Relaxed surfaces of BaAu2O2 (I41/amd)

Miller indices refer to the conventional cell with roughly a = 6.0 Å, c = 10.7 Å. A slab's termination, or an adsorbate's site, needn't be the most stable one. Unless it was free, the lattice is the bulk crystal's, which may come from another functional.

A (103) slab (32 Au, 16 Ba and 32 O atoms), relaxed in r2SCAN+rVV10:
80
Lattice="10.7728 0 0 3.2594 11.3942 0 0 0 27.968" pbc="T T F"
O 5.763 4.321 8.394
O 9.267 5.133 8.609
O 10.251 10.802 8.622
Au 6.867 2.685 8.835
Au 3.938 3.663 8.787
Ba 0.827 0.94 9.117
O 2.088 3.051 9.128
Ba 3.009 7.013 9.056
O 3.747 9.554 9.116
Ba 7.134 6.117 9.527
Au 5.687 9.149 9.505
Au 11.029 9.204 9.543
Au 8.223 0.595 9.604
Au 10.534 6.303 9.572
Au 9.471 3.458 9.665
Ba 8.074 11.351 9.807
O 7.587 8.79 9.961
O 11.785 7.587 10.506
O 9.556 1.69 10.702
Au 1.623 3.854 10.923
Au 3.145 9.85 11.04
O 2.363 0.775 11.303
O 4.048 6.476 11.271
O 7.937 5.438 11.99
O 9.423 11.167 12.037
Ba 8.732 8.326 12.127
Ba 7.135 2.671 12.153
Au 3.582 1.98 12.413
Au 4.438 4.822 12.358
Au 9.886 4.958 12.375
Au 5.21 7.674 12.422
Au 5.973 10.54 12.461
Au 11.35 10.658 12.471
O 11.813 4.496 12.794
Ba 10.861 1.513 12.935
Ba 12.515 7.191 12.893
O 13.261 10.18 12.931
O 4.786 3.189 13.539
O 6.346 8.892 13.589
Au 7.459 5.579 13.963
Au 8.923 11.306 14.005
O 8.336 2.302 14.429
O 10.036 7.993 14.379
Ba 2.261 3.978 15.033
O 3.121 6.706 15.037
Ba 3.867 9.694 15.075
O 1.309 0.996 15.174
Au 5.031 6.227 15.497
Au 10.408 6.345 15.507
Au 11.172 9.211 15.546
Au 3.236 0.533 15.593
Au 8.684 0.669 15.61
Au 9.54 3.511 15.555
Ba 5.987 2.82 15.815
Ba 7.649 8.56 15.841
O 6.958 5.718 15.931
O 5.185 0.053 15.978
O 10.758 4.716 16.665
O 12.334 10.409 16.697
Au 2.464 7.035 16.928
Au 0.726 1.637 17.045
O 3.566 3.801 17.266
O 4.596 9.298 17.462
O 8.794 8.096 18.007
Ba 8.307 5.535 18.161
Au 3.651 2.033 18.303
Au 4.899 4.896 18.364
Au 5.353 7.681 18.425
Au 5.848 10.582 18.396
Ba 9.248 10.768 18.441
Au 10.694 7.737 18.463
O 11.034 2.44 18.84
Ba 1.522 4.551 18.851
O 12.634 7.332 18.852
Ba 13.372 9.872 18.912
Au 6.255 2.806 19.133
Au 9.184 1.829 19.181
O 6.13 6.084 19.346
O 3.854 0.359 19.359
O 7.359 1.17 19.574

A (103) slab (16 Au, 8 Ba and 16 O atoms), relaxed in r2SCAN+rVV10 with the first 17 atoms held:
40
Lattice="5.9256 0 0 -2.9628 10.3574 0 0 0 27.6387" pbc="T T F"
O -1.481 6.111 12.032
Ba 1.481 6.142 12.083
Au 0 2.917 12.463
Au 2.963 2.917 12.463
Au -1.481 8.095 12.463
Ba 1.481 10.049 12.843
O -1.481 10.08 12.894
O 1.481 3.63 13.655
Au -1.481 5.553 13.984
O 1.481 7.476 14.313
O 4.444 1.026 15.074
Ba 1.481 1.057 15.125
Au 4.444 3.01 15.505
Au 0 8.189 15.505
Au 2.963 8.189 15.505
Ba 1.481 4.964 15.885
O 4.444 4.994 15.936
Au 1.481 6.275 8.683
O -1.481 7.141 8.689
O 1.481 0.826 8.936
Ba 4.444 0.921 9.023
Au 1.481 2.771 9.321
Au -0.062 8.264 9.525
Au 3.024 8.264 9.525
Ba 4.444 4.834 9.874
O 1.481 4.64 9.954
O 1.481 9.254 10.418
Au 1.481 0.302 10.922
O 4.444 2.233 11.211
O -1.481 8.941 16.683
Au 4.444 0.35 17.012
O 1.481 2.036 17.435
O 1.481 6.197 17.953
Ba -1.481 6.185 18.238
Au -0.013 3.001 18.421
Au 2.976 3.001 18.421
Au 1.481 8.09 18.501
O 1.481 10.067 18.926
Ba -1.481 10.296 18.87
O 4.444 3.97 19.352

A (100) slab (32 Au, 16 Ba and 32 O atoms), relaxed in r2SCAN+rVV10:
80
Lattice="10.6343 0 0 0 11.8512 0 0 0 27.6512" pbc="T T F"
Au 7.415 4.251 8.621
Au 3.22 7.601 8.621
O 9.405 4.64 9.227
O 1.23 7.211 9.227
O 1.101 1.478 9.322
Au 5.317 5.926 9.282
O 9.533 10.374 9.322
Ba 9.212 1.255 9.427
Au 5.246 2.942 9.382
Ba 1.335 4.319 9.401
O 3.918 4.463 9.424
O 6.716 7.388 9.424
Ba 9.299 7.532 9.401
Au 5.388 8.909 9.382
Ba 1.422 10.596 9.427
Au 5.317 0 9.566
O 6.641 1.507 9.629
O 3.994 10.344 9.629
Au 2.632 1.562 10.626
Au 8.003 10.289 10.626
Au 8.349 4.533 11.091
Au 2.285 7.318 11.091
O 4.026 1.645 12.137
O 6.608 10.206 12.137
Au 0 0 12.349
O 9.221 1.454 12.323
Au 10.619 2.932 12.319
O 1.38 4.418 12.32
Ba 4.019 4.498 12.32
Au 0 5.926 12.336
Ba 6.615 7.353 12.32
O 9.254 7.433 12.32
Au 0.015 8.919 12.319
O 1.413 10.397 12.323
Ba 6.62 1.546 12.397
O 6.725 4.473 12.422
O 3.909 7.378 12.422
Ba 4.014 10.306 12.397
Au 2.697 1.527 13.658
Au 7.937 10.325 13.658
Au 8.015 4.399 13.993
Au 2.62 7.452 13.993
O 1.408 1.453 15.229
O 9.227 10.399 15.229
Au 5.317 0 15.315
Ba 9.336 1.428 15.331
O 6.697 1.507 15.331
Au 5.302 2.994 15.332
Ba 1.303 4.38 15.254
O 3.904 4.472 15.328
Au 5.317 5.926 15.303
O 6.73 7.38 15.328
Ba 9.331 7.471 15.254
Au 5.332 8.857 15.332
O 3.937 10.344 15.331
Ba 1.298 10.423 15.331
O 9.344 4.28 15.515
O 1.291 7.571 15.515
Au 3.032 1.392 16.56
Au 7.602 10.459 16.56
Au 7.949 4.363 17.025
Au 2.685 7.488 17.025
O 1.324 4.419 18.022
O 9.311 7.433 18.022
Au 0 5.926 18.085
O 9.235 1.463 18.227
Ba 3.895 4.67 18.224
Ba 6.739 7.181 18.224
O 1.399 10.389 18.227
Ba 6.653 1.607 18.25
Au 10.563 2.984 18.269
O 6.419 4.448 18.33
O 4.216 7.403 18.33
Au 0.071 8.868 18.269
Ba 3.982 10.245 18.25
Au 0 0 18.369
O 4.088 1.285 18.424
O 6.547 10.566 18.424
Au 2.098 1.675 19.03
Au 8.537 10.176 19.03

A (001) slab (24 Au, 12 Ba and 24 O atoms), relaxed in r2SCAN+rVV10:
60
Lattice="8.3801 0 0 0 8.3801 0 0 0 31.8702" pbc="T T F"
Ba 7.333 3.143 7.929
O 0.734 1.356 8.042
O 5.551 4.929 8.042
Au 8.231 0.143 9.363
Au 1.949 2.242 9.358
Au 4.336 4.043 9.358
Au 6.434 6.143 9.363
O 7.333 3.143 10.452
Ba 5.055 0.866 10.622
Ba 1.23 5.419 10.622
O 3.143 3.143 10.733
O 3.143 7.333 10.733
O 7.333 7.333 10.743
Au 8.345 2.114 11.894
Au 6.32 4.171 11.894
Au 2.062 0.024 12.063
Au 4.223 6.261 12.063
O 5.216 1.054 13.157
O 1.069 5.231 13.157
Ba 3.143 3.143 13.294
Ba 7.333 7.333 13.307
O 0.956 1.109 13.365
O 5.329 5.176 13.365
Au 4.185 0.005 14.568
Au 6.277 2.098 14.553
Au 0.008 4.187 14.553
Au 2.1 6.28 14.568
Ba 1.038 1.048 15.935
O 3.143 3.143 15.913
O 7.333 3.143 15.936
Ba 5.247 5.238 15.935
O 7.333 7.333 15.934
O 3.143 7.333 15.958
Au 4.185 2.09 17.302
Au 2.1 4.196 17.302
Au 0.008 6.288 17.317
Au 6.277 8.377 17.317
O 0.956 0.986 18.506
O 5.329 5.299 18.506
Ba 7.333 3.143 18.563
Ba 3.143 7.333 18.576
O 5.216 1.041 18.713
O 1.069 5.244 18.713
Au 2.062 2.071 19.808
Au 4.223 4.214 19.808
Au 6.32 6.304 19.977
Au 8.345 8.361 19.977
O 3.143 3.143 21.137
O 7.333 3.143 21.127
O 3.143 7.333 21.138
Ba 5.055 1.229 21.248
Ba 1.23 5.056 21.248
O 7.333 7.333 21.418
Au 8.231 1.952 22.507
Au 6.434 4.333 22.507
Au 4.336 6.432 22.512
Au 1.949 8.233 22.512
O 0.734 0.739 23.828
O 5.551 5.546 23.828
Ba 7.333 7.333 23.941

A (105) slab (48 Au, 24 Ba and 48 O atoms), relaxed in r2SCAN+rVV10 with the first 46 atoms held:
120
Lattice="11.8512 0 0 -2.9628 15.7393 0 0 0 27.8109" pbc="T T F"
Au 0 7.373 11.904
Au 2.963 7.373 11.904
Au 5.926 7.373 11.904
Au 8.888 7.373 11.904
Au 1.481 15.243 11.904
Au 7.407 15.243 11.904
O 1.481 10.591 12.098
O 7.407 10.591 12.098
Ba -1.481 10.611 12.154
Ba 4.444 10.611 12.154
O 1.481 1.327 12.598
O 7.407 1.327 12.598
Au 1.481 12.455 12.905
Au 7.407 12.455 12.905
O 4.444 7.843 13.211
O 10.37 7.843 13.211
Ba -1.481 14.298 13.655
O 1.481 14.318 13.711
Ba 4.444 14.298 13.655
O 7.407 14.318 13.711
Au 0 1.796 13.905
Au 2.963 1.796 13.905
Au 5.926 1.796 13.905
Au 8.888 1.796 13.905
Au 1.481 9.666 13.905
Au 7.407 9.666 13.905
O 1.481 5.014 14.1
O 7.407 5.014 14.1
Ba 4.444 5.034 14.156
Ba 10.37 5.034 14.156
O -1.481 11.489 14.6
O 4.444 11.489 14.6
Au 1.481 6.877 14.906
Au 7.407 6.877 14.906
O 4.444 2.265 15.212
O 10.37 2.265 15.212
Ba -1.481 8.721 15.657
O 1.481 8.741 15.713
Ba 4.444 8.721 15.657
O 7.407 8.741 15.713
Au 1.481 4.089 15.907
Au 7.407 4.089 15.907
Au 0 11.958 15.907
Au 2.963 11.958 15.907
Au 5.926 11.958 15.907
Au 8.888 11.958 15.907
O -0.293 9.657 8.132
Ba 7.064 5.572 8.201
Ba 1.814 5.838 8.227
O 4.403 6.07 8.201
Au -1.312 7.988 8.339
O 9.493 6.317 8.448
Au -0.228 3.432 8.898
Au -1.495 11.082 8.906
O 7.356 12.116 8.946
Au 9.038 3.07 8.989
Au 4.493 7.953 8.959
O 7.01 3.205 9.147
O 1.796 3.49 9.076
O 1.594 12.33 9.069
Ba 1.827 9.892 9.538
Ba 7.195 9.694 9.614
O 4.599 9.738 9.811
Ba 1.615 0.56 10.035
Ba 7.085 0.574 9.989
Au 4.431 5.158 10.024
Au 8.841 12.911 9.983
Au 5.99 13.078 10.049
O 4.376 0.509 10.135
Au 10.099 5.381 10.117
Au 0.07 13.088 10.113
Au 3.067 13.116 10.123
O 10.583 0.49 10.187
O 1.477 6.851 10.599
O 7.395 6.865 10.605
Au 4.403 2.331 10.97
Au 10.496 2.275 11.096
O -1.564 13.797 11.111
O 4.572 13.978 11.167
Ba 1.533 4.145 11.684
Ba 7.31 4.07 11.717
O 4.469 4.178 11.784
O 10.491 4.218 11.798
O 4.586 15.26 16.012
O -1.41 15.159 16.068
Ba 1.447 15.232 16.086
Ba 7.4 15.171 16.052
O 10.252 5.842 16.61
O 4.597 5.189 16.678
Au 7.512 1.368 16.848
Au 1.426 1.279 16.88
O 1.475 12.49 17.202
O 7.404 12.459 17.223
O 1.365 3.104 17.671
O 7.477 3.166 17.7
Ba 10.406 3.395 17.66
Au 3.09 6.129 17.652
Au 0.082 6.391 17.651
Au 5.957 6.2 17.778
Au 8.773 6.547 17.828
Au -1.695 14.059 17.782
Au 4.445 14.217 17.759
Ba 4.47 2.806 17.927
O 4.583 9.626 17.978
Ba 7.14 9.636 18.179
Ba 1.812 9.512 18.297
O 4.493 0.298 18.387
O 1.654 7.029 18.678
Au 4.438 11.428 18.818
Au -0.036 0.539 18.912
Au 8.878 0.63 18.911
O 7.266 7.216 18.905
Au -1.55 8.325 18.937
O -2.158 13.19 19.529
Ba 1.567 13.934 19.47
Au -1.263 11.421 19.557
O 4.267 13.298 19.554
O -0.314 9.7 19.706
Ba 7.185 13.376 19.786
O 10.321 0.137 20.253
